Cubic Lu3GaN from first principles

This crystal was built from Sc3GaN (Pm-3m; itself a constructed crystal) by replacing Sc by Lu.

We optimised the atoms and lattice with plane-wave r2SCAN in our DFT code, keeping the symmetry. For comparison we relaxed it with PBEsol (our DFT code).

Computing times, on virtual CPUs of a shared AMD EPYC server
Method | k-points | One run
r2SCAN (our DFT code) | 9×9×9 | 32 s on 1 CPU
PBEsol (our DFT code) | 9×9×9 | 14 s on 1 CPU
SCAN (GPAW) | 9×9×9 | not given
HSE06 (our DFT code) | 7×7×7 | 69 s on 4 CPUs
One run is the wall time to compute the 5-atom cell from scratch, at fixed geometry with those k-points, plus any analysis of its bands, orbitals and charges, which differs between methods.

The plasma energy is the unscreened one, from the bands' slopes on the Fermi surface, which was sampled on a fine grid of its own, and not on the k-mesh. It is not the plasmon's energy, which is shifted by transitions between bands. Among metals that have been measured, Drude fits to optical data mostly come within 10% of such values for simple and noble metals. They are up to about 40% lower for transition metals and their compounds, and lower still for strongly correlated ones. The resistivity is only the part that phonons cause in a perfect, ordered crystal, by the Boltzmann equation with harmonic phonons and no thermal expansion. In tests, half of 74 compounds measured 1.1 to 2 times r2SCAN's value, or 1.2 to 2.1 times PBEsol's, in part from their defects. A quarter measured more, carbides often several times as much, and a few about a third less than was computed.

The crystal is cubic (Pm-3m). Its primitive cell in JSON:
{"lattice_angstrom": [[4.5789, 0.0, 0.0], [0.0, 4.5789, 0.0], [0.0, 0.0, 4.5789]], "species": ["N", "Lu", "Lu", "Lu", "Ga"], "fractional": [[0.5, 0.5, 0.5], [0.0, 0.5, 0.5], [0.5, 0.0, 0.5], [0.5, 0.5, 0.0], [0.0, 0.0, 0.0]]}

At 0 K, r2SCAN finds no imaginary vibration in a supercell of 135 atoms, though the machine-learned potential SevenNet-0 finds a vibration that is very soft or unstable.

Formation energy (eV/atom): r2SCAN gives −1.131, PBEsol gives −1.059
Volume per atom (Å³): r2SCAN gives 19.20, PBEsol gives 18.80
Resistivity from phonons at 300 K (mean over directions), in μΩ cm: r2SCAN gives 25.0, PBEsol gives 23.0
Drude plasma energy (mean over directions), in eV: r2SCAN gives 3.51, PBEsol gives 3.52

It has no band gap in r2SCAN, and the states at the Fermi level are mainly Lu d. It has none in HSE06 either. VdW-DF2 in the program VASP disagrees on the volume per atom, giving 20.74 Å³.